Relaxed structures: Fm-3m Pd(111) on Fm-3m ZrO2(111)

7 cells of Pd(111) on 4 of ZrO2(111), with [12-3] along [10-1]; the film is strained by −1.5% and −1.5% in the plane and +1.6% along its normal. The learned potential PET-MAD placed the film on the substrate, for up to three pairs of terminations. DFT then relaxed up to 6 Å on each side of the interface, with the rest of the substrate held and the rest of the film rigid, and the same atoms of each slab alone.

The interface (O56Pd42Zr28), relaxed in r2SCAN+rVV10:
126
Lattice="7.1852 0 0 -3.5926 6.2226 0 0 0 46.08" pbc="T T F"
O 0.003 2.074 6.769
O 3.596 2.074 6.769
O -1.793 5.186 6.769
O 1.799 5.186 6.769
Zr 1.795 3.103 7.564
Zr 5.387 3.103 7.564
Zr -0.002 6.214 7.564
Zr 3.591 6.214 7.564
O 1.798 1.035 8.303
O 5.391 1.035 8.303
O 0.002 4.146 8.303
O 3.595 4.146 8.303
O -1.796 3.109 9.711
O 1.797 3.109 9.711
O -3.592 6.221 9.711
O 0.001 6.221 9.711
Zr 1.792 1.035 10.457
Zr 5.385 1.035 10.457
Zr -0.005 4.146 10.457
Zr 3.588 4.146 10.457
O 0.001 2.072 11.186
O 3.593 2.072 11.186
O -1.796 5.184 11.186
O 1.797 5.184 11.186
O 1.796 1.037 12.656
O 5.389 1.037 12.656
O 0 4.148 12.656
O 3.593 4.148 12.656
Zr 0 2.074 13.389
Zr 3.593 2.074 13.389
Zr -1.796 5.186 13.389
Zr 1.796 5.186 13.389
O 0 0 14.122
O 3.593 0 14.122
O -1.796 3.111 14.122
O 1.796 3.111 14.122
O 0 2.074 15.589
O 3.593 2.074 15.589
O -1.796 5.186 15.589
O 1.796 5.186 15.589
Zr 0 0 16.322
Zr 3.593 0 16.322
Zr -1.796 3.111 16.322
Zr 1.796 3.111 16.322
O 1.796 1.037 17.056
O 5.389 1.037 17.056
O 0 4.148 17.056
O 3.593 4.148 17.056
O 0 0 18.522
O 3.593 0 18.522
O -1.796 3.111 18.522
O 1.796 3.111 18.522
Zr 1.796 1.037 19.256
Zr 5.389 1.037 19.256
Zr 0 4.148 19.256
Zr 3.593 4.148 19.256
O 0 2.074 19.989
O 3.593 2.074 19.989
O -1.796 5.186 19.989
O 1.796 5.186 19.989
O 1.796 1.039 21.377
O 5.39 0.92 21.502
O 0.102 4.205 21.501
O 3.49 4.206 21.5
Zr -0.013 2.078 22.204
Zr 3.604 2.082 22.204
Zr -1.794 5.171 22.203
Zr 1.797 5.185 22.16
O -1.796 3.112 22.556
O 0.15 0.078 23.028
O 3.447 0.087 23.026
O 1.793 2.942 23.03
O 1.796 5.188 24.244
O -0.226 2.18 24.463
O 3.802 2.209 24.464
O -1.777 4.937 24.466
Zr 7.172 0.009 25.099
Zr 1.813 3.117 25.1
Zr -0.002 6.205 25.098
Zr -1.795 3.11 25.466
O 1.796 1.038 25.589
O 5.351 0.804 26.003
O 0.221 4.227 25.998
O 3.413 4.293 25.998
Pd 4.902 0.472 28.05
Pd 0.742 4.003 28.049
Pd 3.357 4.859 28.05
Pd 0.288 1.342 28.07
Pd 2.827 2.199 28.077
Pd -1.788 3.11 28.1
Pd -1.294 5.793 28.075
Pd 6.439 0.135 30.334
Pd 2.297 3.698 30.337
Pd 0.269 5.505 30.335
Pd 1.803 1.039 30.397
Pd 4.368 1.922 30.39
Pd -0.244 2.818 30.389
Pd -2.306 4.597 30.389
Pd 5.914 1.631 32.642
Pd 3.853 3.412 32.645
Pd -0.759 4.305 32.644
Pd 1.804 5.191 32.617
Pd 3.346 0.74 32.66
Pd 1.297 2.528 32.659
Pd -2.821 6.08 32.658
Pd 4.887 0.452 34.925
Pd 0.268 1.341 34.925
Pd 2.834 2.229 34.925
Pd -1.785 3.118 34.925
Pd 0.782 4.007 34.925
Pd 3.348 4.896 34.925
Pd -1.271 5.785 34.925
Pd 6.428 0.152 37.187
Pd 1.809 1.04 37.187
Pd 4.375 1.929 37.187
Pd -0.244 2.818 37.187
Pd 2.322 3.707 37.187
Pd -2.297 4.596 37.187
Pd 0.269 5.485 37.187
Pd 3.349 0.747 39.478
Pd 5.915 1.635 39.478
Pd 1.296 2.524 39.478
Pd 3.863 3.413 39.478
Pd -0.756 4.302 39.478
Pd 1.81 5.191 39.478
Pd -2.809 6.08 39.478

The strained slab of Fm-3m Pd(111) alone (Pd42), relaxed in r2SCAN+rVV10:
42
Lattice="7.1852 0 0 -3.5926 6.2226 0 0 0 25.6" pbc="T T F"
Pd 4.884 0.43 7.119
Pd 0.265 1.321 7.119
Pd 2.831 2.208 7.12
Pd 5.395 3.098 7.121
Pd 0.776 3.987 7.12
Pd 3.343 4.874 7.119
Pd -1.276 5.765 7.118
Pd 6.425 0.141 9.41
Pd 1.806 1.029 9.41
Pd 4.372 1.918 9.41
Pd -0.246 2.807 9.411
Pd 2.321 3.696 9.41
Pd -2.3 4.585 9.41
Pd 0.267 5.473 9.41
Pd 3.348 0.736 11.67
Pd 5.915 1.625 11.67
Pd 1.296 2.515 11.67
Pd 3.862 3.403 11.67
Pd -0.757 4.293 11.669
Pd 1.808 5.181 11.67
Pd -2.81 6.07 11.669
Pd 4.891 0.44 13.93
Pd 0.272 1.329 13.93
Pd 2.838 2.218 13.93
Pd -1.781 3.107 13.93
Pd 0.785 3.996 13.93
Pd 3.351 4.885 13.93
Pd -1.268 5.774 13.93
Pd 6.431 0.14 16.192
Pd 1.812 1.029 16.192
Pd 4.378 1.918 16.192
Pd -0.241 2.807 16.192
Pd 2.325 3.696 16.192
Pd -2.294 4.585 16.192
Pd 0.273 5.473 16.192
Pd 3.353 0.735 18.482
Pd 5.919 1.624 18.482
Pd 1.3 2.513 18.482
Pd 3.866 3.402 18.482
Pd -0.753 4.291 18.482
Pd 1.813 5.18 18.482
Pd -2.806 6.069 18.482
